Relaxed structures from a DFT study of these cases:
- tetrakis(dimethylamido)hafnium adsorbed on a full inhibitor layer of butanethiol (bound by BuSH + OH* → C4H9S* + H2O; 5.7 per nm²) on wurtzite CoO(0001) with 5.7 bridging OH per nm² (a model of cobalt's native oxide)
- the reaction [C4H9S]* + Hf(NMe2)4 → NMe2* + [C4H9S]Hf(NMe2)3 (Hf(NMe2)4 = tetrakis(dimethylamido)hafnium) at a full inhibitor layer of butanethiol (bound by BuSH + OH* → C4H9S* + H2O; 5.7 per nm²) on wurtzite CoO(0001) with 5.7 bridging OH per nm² (a model of cobalt's native oxide)
- tetrakis(dimethylamido)hafnium adsorbed on a full inhibitor layer of butanethiol (bound by BuSH + OH* → C4H9S* + H2O; 5.7 per nm²), less one molecule per cell, on wurtzite CoO(0001) with 5.7 bridging OH per nm² (a model of cobalt's native oxide)
- the reaction O-H* + Hf(NMe2)4 → O-Hf(NMe2)3* + HNMe2 (Hf(NMe2)4 = tetrakis(dimethylamido)hafnium) at a full inhibitor layer of butanethiol (bound by BuSH + OH* → C4H9S* + H2O; 5.7 per nm²), less one molecule per cell, on wurtzite CoO(0001) with 5.7 bridging OH per nm² (a model of cobalt's native oxide)
- the reaction [C4H9S]* + Hf(NMe2)4 → NMe2* + [C4H9S]Hf(NMe2)3 (Hf(NMe2)4 = tetrakis(dimethylamido)hafnium) at a full inhibitor layer of butanethiol (bound by BuSH + OH* → C4H9S* + H2O; 5.7 per nm²), less one molecule per cell, on wurtzite CoO(0001) with 5.7 bridging OH per nm² (a model of cobalt's native oxide)

They can include metastable forms and reference structures, such as a clean host or a free molecule. Learned potentials proposed many of the starting structures, and made any amorphous part.

A slab (C36Co48H96HfN4O49S7), relaxed in r2SCAN+rVV10 with the first 40 atoms held:
241
Lattice="12.7368 0 0 -6.3684 11.0304 0 0 0 32.5" pbc="T T F"
H 1.754 0.906 6.001
H 8.122 0.905 6.001
H 0.161 3.662 6
H 6.529 3.664 6.001
H -1.429 6.42 6.001
H 4.937 6.42 6.001
H -3.023 9.176 6.001
H 3.343 9.177 6.001
O 1.616 0.841 6.953
O 7.983 0.842 6.953
O 4.662 0.851 7.036
O 11.029 0.853 7.035
O 0.023 3.599 6.952
O 3.07 3.609 7.035
O 6.391 3.6 6.953
O 9.437 3.61 7.036
O -1.568 6.356 6.953
O 1.477 6.366 7.036
O 4.799 6.357 6.953
O 7.845 6.368 7.035
O -3.161 9.113 6.953
O -0.115 9.124 7.035
O 3.206 9.114 6.953
O 6.253 9.125 7.036
Co -0.131 1.685 7.573
Co 6.237 1.686 7.574
Co -1.722 4.443 7.574
Co 4.645 4.444 7.574
Co -3.314 7.199 7.574
Co 3.053 7.201 7.574
Co -4.906 9.958 7.574
Co 1.461 9.959 7.574
Co 3.227 1.888 7.74
Co 9.595 1.89 7.74
Co 1.635 4.645 7.739
Co 8.002 4.647 7.74
Co 0.044 7.403 7.741
Co 6.411 7.405 7.74
Co -1.549 10.16 7.74
Co 4.818 10.162 7.739
O -0.104 1.847 9.53
O 6.283 1.863 9.531
O -1.642 4.558 9.542
O 4.744 4.591 9.547
O -3.234 7.343 9.534
O 3.153 7.347 9.539
O 1.602 10.126 9.534
O -4.767 10.154 9.508
O 3.158 1.811 9.691
O 9.509 1.802 9.694
O 1.626 4.577 9.668
O 8.011 4.606 9.678
O -0.141 7.345 9.662
O 6.276 7.333 9.669
O -1.637 10.103 9.684
O 4.709 10.096 9.684
Co 1.487 0.946 10.194
Co 7.85 0.931 10.218
Co -0.034 3.684 10.186
Co 6.358 3.705 10.185
Co 1.521 6.461 10.174
Co -3.25 9.157 10.245
Co 0.007 9.214 10.235
Co 6.377 9.217 10.179
Co 3.202 3.652 10.348
Co -1.719 6.367 10.29
Co 4.689 6.398 10.3
Co 7.914 6.468 10.291
Co 3.121 9.15 10.302
Co 4.76 0.912 10.35
Co 11.109 0.903 10.36
Co 9.555 3.638 10.378
O 1.38 1.021 12.131
O 0.194 3.749 12.101
O 6.586 3.794 12.102
O 1.363 6.547 12.097
O 6.476 9.31 12.093
O 7.708 0.979 12.162
O -1.716 6.202 12.232
O 7.799 6.583 12.221
O -3.252 9.098 12.184
O 0.072 9.28 12.174
O 11.073 0.834 12.335
O 4.723 0.857 12.326
O 9.57 3.534 12.345
O 3.237 3.599 12.315
O 4.725 6.345 12.27
O 3.172 9.047 12.272
Co -0.25 7.416 12.698
Co 1.712 4.744 12.801
Co -4.711 10.225 12.802
Co 1.647 10.174 12.819
Co 3.037 1.729 12.913
Co 9.383 1.665 12.946
Co -0.138 1.956 12.887
Co 6.213 2.016 12.875
Co -1.484 4.385 12.932
Co 4.909 4.495 12.887
Co 8.115 4.767 12.878
Co 3.042 7.188 12.897
Co 6.215 7.506 12.86
Co -1.636 9.995 12.87
Co 4.802 9.978 12.912
Co -3.25 7.286 13.069
O -1.518 8.301 14.027
S 2.777 0.13 14.666
S 8.991 0.065 14.726
S -0.602 3.231 14.747
S 5.696 3.375 14.721
S 2.517 5.791 14.737
S 5.665 8.817 14.699
S 9.132 5.644 14.81
H 0.136 6.223 14.866
H -1.579 8.2 14.981
H 6.669 0.599 15.193
H 1.081 7.664 15.289
H 3.431 3.019 15.433
C 1.003 6.581 15.431
H 9.932 2.814 15.601
H 6.875 6.092 15.577
H 0.593 0.325 15.691
H 3.517 8.411 15.703
C 7.592 0.617 15.781
H 11.026 1.461 15.914
C 10.935 2.549 15.946
C 4.401 2.909 15.924
C 1.603 0.587 16.013
C 7.868 6.267 15.997
C 4.547 8.269 16.037
H 1.655 1.671 16.137
H 7.771 1.659 16.058
H 8.007 7.346 16.097
H 4.536 1.854 16.171
H 4.711 7.199 16.183
H 1.031 9.722 16.724
H -1.346 6.383 16.81
H 4.373 4.833 16.858
C 0.796 6.25 16.896
H 0.8 5.162 17.021
C 1.079 10.779 17.016
H -4.51 9.814 17.142
H 4.604 10.11 17.13
C 4.456 3.784 17.163
H 7.806 4.499 17.205
H -0.555 7.898 17.22
H -1.052 10.956 17.177
C 8.014 5.568 17.338
C 4.813 9.048 17.311
C -4.398 10.895 17.295
C -1.581 3.064 17.355
H -1.736 4.148 17.375
C -0.528 6.815 17.402
H 3.031 0.034 17.519
H 1.63 6.646 17.487
H 2.375 3.483 17.581
H 5.877 8.975 17.566
H 1.969 10.887 17.647
H -0.542 2.883 17.661
H 5.426 3.67 17.663
H 9.053 5.644 17.682
C 6.196 0.124 17.802
H 6.201 1.206 17.988
H 9.172 2.571 18.028
H 6.049 6.091 18.044
C 3.325 3.451 18.129
H 0.068 0.183 18.265
H 10.35 1.295 18.267
C 10.207 2.381 18.336
H 2.913 8.657 18.25
C 7.084 6.151 18.397
C 1.133 0.306 18.491
H 3.442 2.417 18.481
H 7.305 7.219 18.52
C 3.979 8.546 18.485
H 4.156 7.472 18.614
H 1.289 1.376 18.668
C -0.749 6.54 18.883
H 3.094 5.428 18.971
H -0.325 9.331 18.967
H -0.722 5.466 19.085
C -0.293 10.412 19.123
H -1.713 6.923 19.227
C 3.262 4.404 19.313
H 0.032 7.006 19.489
H 7 4.373 19.636
H -5.042 9.477 19.581
C 7.215 5.441 19.737
H 4.11 10.348 19.69
C -4.871 10.546 19.739
H -1.197 10.704 19.664
C 10.407 2.836 19.775
C 4.309 9.275 19.78
H 0.557 10.625 19.776
H 10.228 3.909 19.873
H 4.195 4.391 19.882
H 2.451 4.146 19.998
H 5.366 9.158 20.029
H -3.813 10.673 19.987
H -1.307 2.637 20.108
H 8.23 5.535 20.132
H 5.344 2.153 20.177
H 9.727 2.322 20.459
H 6.528 5.851 20.481
H 3.723 8.898 20.619
H -5.456 10.854 20.609
H 3 1.805 20.929
H 1.409 8.589 20.914
H -2.059 8.848 21.038
C 5.642 2.072 21.235
H 6.664 1.683 21.255
H -3.743 8.506 21.453
H 5.664 3.096 21.641
H 2.303 10.908 21.608
C -2.71 8.443 21.825
H -2.462 7.375 21.933
H 0.123 7.89 21.91
C 1.012 8.524 21.94
N 4.745 1.221 21.983
C 3.389 1.728 21.955
H 3.324 2.734 22.399
H 2.717 1.07 22.514
H 1.772 8.006 22.547
N 0.696 9.825 22.479
C 1.866 10.67 22.591
H 7.983 0.589 23.079
N -2.535 9.169 23.067
Hf -1.094 10.604 23.071
H 2.657 10.196 23.192
H -4.483 8.825 23.814
C -3.427 8.701 24.102
H -3.276 7.633 24.317
H 4.625 2.154 24.8
N 5.437 0.234 24.983
H -3.262 9.259 25.026
H -0.03 9.434 25.495
C 5.069 1.508 25.559
H 5.941 2.03 25.981
C -0.309 10.387 25.956
H 4.34 1.388 26.374
H 0.605 10.827 26.382
H -0.987 10.163 26.793

A slab (C36Co48H96HfN4O49S7), relaxed in r2SCAN+rVV10 with the first 40 atoms held:
241
Lattice="12.7368 0 0 -6.3684 11.0304 0 0 0 32.5" pbc="T T F"
H 1.754 0.906 6.001
H 8.122 0.905 6.001
H 0.161 3.662 6
H 6.529 3.664 6.001
H -1.429 6.42 6.001
H 4.937 6.42 6.001
H -3.023 9.176 6.001
H 3.343 9.177 6.001
O 1.616 0.841 6.953
O 7.983 0.842 6.953
O 4.662 0.851 7.036
O 11.029 0.853 7.035
O 0.023 3.599 6.952
O 3.07 3.609 7.035
O 6.391 3.6 6.953
O 9.437 3.61 7.036
O -1.568 6.356 6.953
O 1.477 6.366 7.036
O 4.799 6.357 6.953
O 7.845 6.368 7.035
O -3.161 9.113 6.953
O -0.115 9.124 7.035
O 3.206 9.114 6.953
O 6.253 9.125 7.036
Co -0.131 1.685 7.573
Co 6.237 1.686 7.574
Co -1.722 4.443 7.574
Co 4.645 4.444 7.574
Co -3.314 7.199 7.574
Co 3.053 7.201 7.574
Co -4.906 9.958 7.574
Co 1.461 9.959 7.574
Co 3.227 1.888 7.74
Co 9.595 1.89 7.74
Co 1.635 4.645 7.739
Co 8.002 4.647 7.74
Co 0.044 7.403 7.741
Co 6.411 7.405 7.74
Co -1.549 10.16 7.74
Co 4.818 10.162 7.739
O -0.109 1.849 9.53
O 6.284 1.865 9.528
O -1.639 4.56 9.541
O 4.738 4.59 9.549
O -3.231 7.341 9.531
O 3.15 7.348 9.543
O 1.605 10.125 9.534
O -4.772 10.154 9.508
O 3.155 1.816 9.69
O 9.511 1.803 9.692
O 1.624 4.579 9.67
O 8.007 4.605 9.676
O -0.135 7.344 9.664
O 6.27 7.333 9.668
O -1.634 10.103 9.682
O 4.703 10.094 9.685
Co 1.484 0.949 10.189
Co 7.852 0.931 10.212
Co -0.035 3.685 10.194
Co 6.353 3.706 10.184
Co 1.524 6.459 10.188
Co -3.251 9.158 10.233
Co 0.011 9.213 10.235
Co 6.371 9.217 10.181
Co 4.758 0.916 10.34
Co -1.714 6.368 10.291
Co 4.685 6.397 10.304
Co 7.913 6.469 10.279
Co 3.12 9.148 10.313
Co 11.108 0.901 10.363
Co 9.557 3.64 10.37
Co 3.196 3.654 10.357
O 1.377 1.019 12.125
O 0.196 3.754 12.108
O 6.581 3.793 12.1
O 1.364 6.548 12.114
O 6.467 9.304 12.095
O 7.718 0.987 12.155
O -1.719 6.207 12.23
O 7.797 6.585 12.208
O -3.26 9.098 12.169
O 0.077 9.292 12.175
O 11.07 0.826 12.336
O 4.722 0.862 12.312
O 9.569 3.546 12.335
O 3.228 3.6 12.327
O 4.719 6.336 12.275
O 3.164 9.046 12.289
Co -0.254 7.427 12.691
Co 1.709 4.748 12.828
Co -4.716 10.221 12.789
Co 1.647 10.191 12.828
Co 3.035 1.726 12.912
Co 9.39 1.684 12.944
Co -0.141 1.951 12.881
Co 6.219 2.008 12.871
Co -1.487 4.393 12.937
Co 4.906 4.486 12.892
Co 8.106 4.771 12.863
Co 3.045 7.184 12.916
Co 6.214 7.494 12.857
Co -1.641 10.004 12.85
Co 4.799 9.971 12.928
Co -3.261 7.292 13.067
O -1.547 8.311 14.004
S 2.78 0.116 14.651
S 9.006 0.099 14.725
S -0.597 3.226 14.735
S 5.703 3.353 14.714
S 5.681 8.792 14.7
S 9.14 5.634 14.788
S 2.497 5.805 14.779
H 0.134 6.301 14.796
H -1.561 8.253 14.964
H 1.097 7.737 15.195
H 6.703 0.568 15.352
H 3.445 2.965 15.438
C 0.982 6.664 15.387
H 6.927 6.165 15.632
H 0.613 0.292 15.713
H 9.975 2.875 15.707
H 3.556 8.432 15.769
C 7.666 0.638 15.867
C 4.42 2.87 15.923
C 1.626 0.57 16.014
H 11.039 1.483 15.951
C 10.986 2.572 15.992
H 1.665 1.654 16.131
H 7.83 1.693 16.102
C 7.934 6.21 16.052
C 4.592 8.252 16.065
H 4.571 1.817 16.171
H 4.725 7.175 16.19
H 8.162 7.258 16.271
H -1.441 6.697 16.469
H 4.383 4.796 16.858
C 0.651 6.436 16.853
H 1.24 9.76 16.853
H 7.735 4.327 17.045
H -0.611 8.177 16.956
H 0.594 5.36 17.05
C 1.305 10.822 17.125
C 4.478 3.746 17.159
C -0.692 7.1 17.164
H -4.442 9.808 17.152
H 4.767 10.077 17.166
C 8.042 5.349 17.299
C 4.927 9.005 17.339
C -4.337 10.891 17.293
C -1.418 3.079 17.383
H -1.532 4.168 17.407
H 3.095 0.044 17.485
H 1.445 6.842 17.492
H -0.367 2.867 17.612
H 2.402 3.473 17.62
H 5.454 3.636 17.644
H 9.091 5.292 17.611
H 5.993 8.879 17.566
H 2.267 10.947 17.636
H -0.791 10.966 17.582
C 6.535 0.145 18.075
C 3.366 3.397 18.139
H 6.16 5.99 18.138
H 9.377 2.673 18.223
H 0.155 0.12 18.325
H 6.547 1.224 18.275
H 3.032 8.677 18.308
H 10.513 1.343 18.352
H 3.472 2.349 18.446
C 10.426 2.433 18.438
C 1.219 0.307 18.503
C 7.201 5.872 18.459
C 4.097 8.545 18.532
H 1.325 1.39 18.631
C -1.193 6.907 18.587
H 7.552 6.874 18.736
H -2.145 7.424 18.729
H 4.248 7.47 18.684
H -1.355 5.849 18.807
H 3.182 5.338 19.081
H 0.279 9.325 19.193
H -0.493 7.288 19.334
H 6.857 3.964 19.433
C 3.357 4.297 19.366
C 0.262 10.401 19.382
C 7.269 4.949 19.669
H -4.798 9.539 19.656
H 4.288 10.374 19.685
C 4.459 9.3 19.804
C -4.697 10.622 19.768
C 10.777 2.863 19.855
H 4.313 4.252 19.894
H 1.184 10.652 19.915
H -2.066 3.944 19.978
H 8.304 4.798 19.988
H 5.515 9.162 20.049
H -3.643 10.832 19.976
H -0.923 2.608 20.094
H 2.572 4.013 20.068
H -0.577 10.605 20.051
H 1.699 7.302 20.15
H 0.348 5.25 20.467
H 6.714 5.35 20.52
H 10.134 2.381 20.595
H -5.278 10.924 20.642
H -3.513 6.773 20.692
H 3.872 8.961 20.658
H -2.698 8.314 20.976
C 1.661 7.44 21.243
C -3.352 7.561 21.441
H 1.719 8.514 21.437
C 0.349 5.463 21.547
H -4.321 8.053 21.623
H 2.569 6.969 21.652
N 0.46 6.882 21.817
H 4.639 0.463 21.859
H 1.187 4.9 21.987
H -0.58 5.059 21.962
H -2.9 10.298 22.442
H 7.11 0.078 22.465
H 8.998 5.173 22.653
N -2.765 7.049 22.662
C -1.962 10.802 22.685
N -0.906 9.842 22.901
Hf -0.917 7.803 23.011
C 9.147 6.052 23.299
C 0.341 10.478 23.273
H 8.148 6.444 23.54
H 1.107 9.728 23.512
H 4.233 0.391 23.578
H 6.595 0.084 24.163
H -3.125 5.716 24.227
H 0.887 5.674 24.483
N -0.434 7.245 24.903
C 0.472 6.207 25.341
H -1.659 8.774 25.667
H 1.312 6.617 25.921
H -0.035 5.472 25.984
C -0.989 7.984 26.02
H -0.205 8.462 26.627
H -1.568 7.331 26.689

A slab (C36Co48H96HfN4O49S7), relaxed in r2SCAN+rVV10 with the first 40 atoms held:
241
Lattice="12.7368 0 0 -6.3684 11.0304 0 0 0 32.5" pbc="T T F"
H 1.754 0.906 6.001
H 8.122 0.905 6.001
H 0.161 3.662 6
H 6.529 3.664 6.001
H -1.429 6.42 6.001
H 4.937 6.42 6.001
H -3.023 9.176 6.001
H 3.343 9.177 6.001
O 1.616 0.841 6.953
O 7.983 0.842 6.953
O 4.662 0.851 7.036
O 11.029 0.853 7.035
O 0.023 3.599 6.952
O 3.07 3.609 7.035
O 6.391 3.6 6.953
O 9.437 3.61 7.036
O -1.568 6.356 6.953
O 1.477 6.366 7.036
O 4.799 6.357 6.953
O 7.845 6.368 7.035
O -3.161 9.113 6.953
O -0.115 9.124 7.035
O 3.206 9.114 6.953
O 6.253 9.125 7.036
Co -0.131 1.685 7.573
Co 6.237 1.686 7.574
Co -1.722 4.443 7.574
Co 4.645 4.444 7.574
Co -3.314 7.199 7.574
Co 3.053 7.201 7.574
Co -4.906 9.958 7.574
Co 1.461 9.959 7.574
Co 3.227 1.888 7.74
Co 9.595 1.89 7.74
Co 1.635 4.645 7.739
Co 8.002 4.647 7.74
Co 0.044 7.403 7.741
Co 6.411 7.405 7.74
Co -1.549 10.16 7.74
Co 4.818 10.162 7.739
O -0.104 1.848 9.528
O 6.285 1.859 9.531
O -1.64 4.556 9.541
O 4.743 4.59 9.547
O -3.233 7.337 9.533
O 3.148 7.355 9.543
O -4.769 10.147 9.508
O 1.594 10.123 9.54
O 3.159 1.813 9.688
O 9.51 1.796 9.693
O 1.622 4.58 9.669
O 8.007 4.595 9.677
O -0.142 7.347 9.661
O 6.273 7.33 9.667
O -1.639 10.101 9.683
O 4.699 10.09 9.684
Co 1.488 0.943 10.182
Co 7.851 0.928 10.223
Co -0.034 3.683 10.192
Co 6.354 3.699 10.188
Co 1.519 6.464 10.178
Co -3.249 9.151 10.244
Co 0 9.212 10.247
Co 6.369 9.215 10.175
Co 4.758 0.91 10.347
Co 3.199 3.654 10.345
Co -1.716 6.364 10.29
Co 4.684 6.399 10.296
Co 7.913 6.461 10.277
Co 3.113 9.153 10.323
Co 11.112 0.897 10.356
Co 9.558 3.633 10.372
O 1.385 1.015 12.116
O 0.195 3.752 12.106
O 6.574 3.782 12.107
O 1.358 6.558 12.101
O 6.471 9.3 12.087
O 7.719 0.993 12.169
O -1.719 6.195 12.23
O 7.797 6.567 12.205
O -3.253 9.08 12.181
O 0.049 9.285 12.187
O 11.093 0.825 12.328
O 4.72 0.854 12.317
O 9.575 3.529 12.338
O 3.228 3.602 12.313
O 4.712 6.342 12.266
O 3.148 9.078 12.3
Co -0.26 7.417 12.704
Co 1.71 4.756 12.804
Co 6.217 7.486 12.845
Co -4.709 10.214 12.779
Co 3.034 1.731 12.903
Co 9.418 1.662 12.941
Co -0.125 1.95 12.883
Co 6.21 2.003 12.882
Co -1.484 4.383 12.944
Co 4.899 4.493 12.884
Co 8.108 4.753 12.862
Co 3.037 7.21 12.896
Co -1.654 10.003 12.904
Co 4.808 9.972 12.934
Co 1.599 10.203 12.852
Co -3.261 7.274 13.066
O -1.544 8.277 14.03
S 2.786 0.122 14.637
S 9.046 0.035 14.716
S -0.577 3.219 14.746
S 5.663 3.358 14.724
S 2.521 5.811 14.737
S 5.703 8.776 14.689
S 9.14 5.609 14.786
H 0.14 6.228 14.86
H -1.563 8.187 14.987
H 1.073 7.687 15.256
H 3.383 3.033 15.406
C 1.004 6.606 15.418
H 7.29 1.489 15.553
H 6.911 6.079 15.62
H 0.626 0.227 15.723
H 10.007 2.93 15.755
H 3.58 8.429 15.761
H 11 1.469 15.9
C 4.345 2.902 15.908
C 1.633 0.533 16.017
C 7.944 0.738 16.002
C 11.005 2.557 16.001
C 7.916 6.188 16.032
C 4.614 8.223 16.047
H 1.645 1.617 16.139
H 4.456 1.841 16.141
H 4.729 7.141 16.144
H 0.006 10.298 16.062
H 8.096 7.253 16.205
H 8.608 1.252 16.7
C 0.767 10.715 16.736
H -1.352 6.37 16.755
H 4.332 4.817 16.86
C 0.79 6.307 16.889
H 0.831 5.224 17.047
H 1.419 9.881 17.029
H 7.801 4.343 17.112
H -0.609 7.92 17.135
H -4.343 9.769 17.119
C 4.394 3.764 17.156
H 4.847 10.015 17.195
C 8.064 5.389 17.315
C 4.977 8.935 17.335
C -4.294 10.853 17.283
C -1.338 2.968 17.409
C -0.561 6.845 17.351
H 3.127 0.057 17.476
H 2.304 3.466 17.532
H -1.388 4.059 17.494
H 1.6 6.75 17.481
H 6.041 8.773 17.547
H -0.295 2.685 17.596
H 9.115 5.392 17.63
H 5.841 1.124 17.677
H 5.355 3.629 17.669
C 6.472 0.278 17.976
C 3.243 3.434 18.099
H 6.15 5.965 18.119
H -1.5 9.853 18.132
H 0.184 0.03 18.303
H 10.489 1.236 18.303
H 9.468 2.664 18.314
C 7.196 5.934 18.444
H 3.096 8.74 18.368
C 1.246 0.194 18.508
C 10.5 2.323 18.461
H 3.353 2.401 18.453
C 4.146 8.46 18.522
H 7.249 0.697 18.627
H 4.167 7.365 18.559
H 1.358 1.265 18.712
H 7.484 6.973 18.651
C -0.815 6.618 18.833
C -0.722 10.298 18.757
H 2.959 5.405 18.943
H -0.775 5.553 19.076
H -1.794 6.998 19.138
H -0.092 9.487 19.131
C 3.154 4.385 19.284
H -0.059 7.118 19.442
H 7.022 4.066 19.524
H -4.803 9.347 19.537
H -1.206 10.766 19.618
C 7.32 5.101 19.712
C -4.695 10.419 19.727
C 4.653 9.023 19.842
H 4.648 10.117 19.835
C 10.941 2.627 19.886
H 4.088 4.397 19.853
H 5.231 2.194 20.04
H 2.351 4.104 19.968
H 5.681 8.702 20.024
H -3.644 10.602 19.966
H -0.771 2.285 20.058
H -1.825 3.7 20.086
H 8.353 5.085 20.07
H 6.692 5.489 20.517
H 1.568 8.607 20.503
H 10.296 2.136 20.619
H -5.287 10.664 20.611
H 4.044 8.694 20.684
H 2.385 11.001 20.865
H 2.988 1.715 20.963
H 6.657 1.79 20.999
H -1.969 8.889 21.034
C 5.617 2.119 21.069
H 5.615 3.137 21.488
C 1.267 8.611 21.564
H 0.396 7.959 21.665
H -3.559 8.526 21.712
N 4.834 1.208 21.875
H -2.212 7.392 21.942
C -2.479 8.46 21.907
C 2.105 10.827 21.917
C 3.453 1.636 21.958
N 0.967 9.94 22.036
H 2.094 8.153 22.129
H 8.256 0.772 22.367
H 3.365 2.627 22.431
H 2.994 10.426 22.427
H 2.862 0.927 22.544
Hf -0.749 10.649 22.887
N -2.102 9.154 23.123
H -3.876 8.73 24.193
C -2.783 8.632 24.284
H -2.568 7.563 24.434
N 6.077 0.331 24.732
H 5.089 2.176 24.68
H 0.837 9.622 25.095
H -2.47 9.17 25.18
C 5.728 1.592 25.345
H 6.621 2.195 25.572
C 0.572 10.565 25.583
H 7.879 0.059 25.819
H 5.19 1.446 26.293
H 0.085 10.318 26.538
